Tetragonal Hf8NiPd from first principles

Hf8NiPd was derived from Ta4Pd (Fmmm; itself a constructed crystal) by replacing Ta by Hf, then making a 1 + 1 superlattice of Pd and Ni (001) planes.

Structure relaxed by r2SCAN in the program VASP. Relaxed separately: PBEsol (VASP) and the machine-learned potential PET-OMat-S.

Computing times, on virtual CPUs of a shared Intel Xeon server
Method | k-points | One run
r2SCAN (VASP) | 11×11×2 | not given
PBEsol (VASP) | 11×11×2 | not given
OFR2 (VASP) | 11×11×2 | not given
PET-OMat-S | n/a | under 1 s on 1 CPU
PBEsol+DMFT (w2dynamics) | 12×12×2 | 16 min on 8 CPUs
One run is the wall time to compute the 10-atom cell from scratch, at fixed geometry with those k-points, plus any analysis of its bands, orbitals and charges, which differs between methods. DMFT's k-points and times are for primitive cells, which can have fewer atoms, and one run covers its bands and all the iterations of its loop.

The properties listed below are for a state with no moment on Ni. The density of states is a broadened average over interpolated bands, and can be 20% or more from the value at the Fermi level itself. The k-mesh alone can make changes of about 3% in the density of states, so its trend here is hardly resolved.

data_Hf8NiPd
_symmetry_space_group_name_H-M 'P4/mmm'
_symmetry_Int_Tables_number 123
_cell_length_a 3.175
_cell_length_b 3.175
_cell_length_c 19.889
_cell_angle_alpha 90
_cell_angle_beta 90
_cell_angle_gamma 90
loop_
_atom_site_label
_atom_site_fract_x
_atom_site_fract_y
_atom_site_fract_z
Ni1 0 0 0
Pd1 0.5 0.5 0.5
Hf1 0 0 0.1868
Hf2 0.5 0.5 0.3035
Hf3 0 0 0.4098
Hf4 0.5 0.5 0.0802

Property | r2SCAN | PBEsol | PET-OMat-S
Formation energy (eV/atom) | −0.211 | −0.227 | −0.217
Volume per atom (Å³) | 20.05 | 19.41 | 20.20
Bulk modulus (GPa) | n/a | n/a | 106
Density of states within 0.4 eV of E_F (states/eV per atom) | 0.94 | 1.02 | n/a

It has no band gap in r2SCAN, and the states at the Fermi level are mainly Hf d and Hf p. Dynamical mean-field theory (PBEsol+DMFT in w2dynamics; U = 8.5 eV and J = 0.93 eV on Ni d; U = 5.1 eV and J = 0.7 eV on Pd d) describes the paramagnet at 600 K. Such results depend on U and J. The paramagnet is a Fermi liquid. It has a mass enhancement of 1.0 and no large unscreened d moment.

At 0 K, PET-OMat-S finds no imaginary vibration in a supercell of 40 atoms.